Relaxed structures: P-3m1 CaI2(0001) on Pnma MgB4(100)

2 cells of CaI2(0001) on 1 of MgB4(100), with [11-20] along [010]; the film is strained by −2.1% and −4.6% in the plane and +2.8% along its normal. The learned potential PET-MAD placed the film on the substrate, for up to three pairs of terminations. DFT then relaxed up to 6 Å on each side of the interface, with the rest of the substrate held and the rest of the film rigid, and the same atoms of each slab alone.

The interface (64 B, 6 Ca, 12 I and 16 Mg atoms), relaxed in r2SCAN+rVV10:
98
Lattice="4.3772 0 0 0 7.3931 0 0 0 56" pbc="T T F"
B 1.09 2.844 7.298
B 0.278 4.248 7.328
B 1.903 4.247 7.328
Mg 1.097 6.394 7.296
B 1.095 1.242 7.788
B 3.278 5.044 7.761
B 2.45 0.55 8.546
B 4.116 0.55 8.548
Mg 3.281 2.72 8.514
B 3.282 6.383 8.836
B 1.093 1.083 9.613
Mg 1.096 4.648 9.597
B 0.253 6.909 9.922
B 1.933 6.908 9.92
B 1.094 2.531 10.481
B 3.281 6.222 10.694
B 2.449 3.225 11.206
B 4.116 3.225 11.205
Mg 3.283 1.026 11.706
B 3.283 4.789 11.664
B 1.094 2.604 12.236
Mg 1.094 6.367 12.193
B 0.254 4.16 12.68
B 1.934 4.16 12.68
B 1.094 1.126 13.156
B 3.283 4.823 13.477
B 2.443 0.464 13.953
B 4.123 0.464 13.953
Mg 3.283 2.671 14.44
B 3.283 6.301 14.397
Mg 1.094 4.722 14.927
B 1.094 1.092 14.969
B 0.254 6.929 15.413
B 1.934 6.929 15.413
B 1.094 2.57 15.89
B 3.283 6.267 16.211
B 2.443 3.233 16.687
B 4.123 3.233 16.687
B 3.283 4.789 17.131
Mg 3.283 1.026 17.174
B 1.094 2.604 17.703
Mg 1.094 6.367 17.661
B 0.254 4.16 18.147
B 1.934 4.16 18.147
B 1.094 1.126 18.623
B 3.283 4.823 18.944
B 2.443 0.464 19.421
B 4.123 0.464 19.421
Mg 3.283 2.671 19.907
B 3.283 6.301 19.865
B 1.094 1.092 20.437
Mg 1.094 4.722 20.394
B 0.254 6.929 20.881
B 1.934 6.929 20.881
B 1.094 2.57 21.357
B 3.283 6.267 21.678
B 2.443 3.233 22.154
B 4.123 3.233 22.154
Mg 3.283 1.026 22.641
B 3.283 4.789 22.599
B 1.094 2.63 23.188
Mg 1.094 6.339 23.325
B 0.257 4.18 23.607
B 1.932 4.18 23.606
B 1.095 1.196 24.161
B 3.283 4.863 24.353
B 2.441 0.497 24.936
B 4.126 0.497 24.936
Mg 3.284 2.792 25.276
B 3.283 6.303 25.252
B 1.094 1.047 26.007
B 0.259 6.857 26.285
B 1.93 6.857 26.286
Mg 1.095 4.836 27.004
B 3.283 6.12 27.056
B 1.095 2.332 27.177
B 2.484 3.082 27.625
B 4.083 3.082 27.625
B 3.284 4.505 27.618
Mg 3.284 0.936 27.704
I 3.295 0.839 30.835
I 1.106 4.587 30.817
Ca 3.295 3.387 32.624
Ca 1.107 7.01 32.693
I 1.106 2.146 34.461
I 3.295 5.831 34.531
I 3.297 0.95 37.949
I 1.108 4.646 37.949
Ca 3.298 3.432 39.794
Ca 1.109 7.129 39.794
I 1.109 2.217 41.64
I 3.298 5.914 41.64
I 3.29 0.999 45.124
I 1.102 4.696 45.124
Ca 3.292 3.484 46.965
Ca 1.103 7.18 46.965
I 1.104 2.272 48.799
I 3.292 5.969 48.799

The strained slab of P-3m1 CaI2(0001) alone (6 Ca and 12 I atoms), relaxed in r2SCAN+rVV10:
18
Lattice="4.3772 0 0 0 7.3931 0 0 0 32" pbc="T T F"
I 3.304 0.896 6.998
I 1.116 4.59 6.998
Ca 3.305 3.378 8.835
Ca 1.115 7.074 8.834
I 1.117 2.166 10.674
I 3.306 5.864 10.675
I 3.306 0.958 14.151
I 1.118 4.654 14.151
Ca 3.308 3.44 15.997
Ca 1.119 7.137 15.997
I 1.119 2.225 17.842
I 3.308 5.922 17.842
I 3.3 1.007 21.326
I 1.111 4.704 21.326
Ca 3.302 3.492 23.168
Ca 1.113 7.188 23.168
I 1.113 2.28 25.002
I 3.302 5.977 25.002
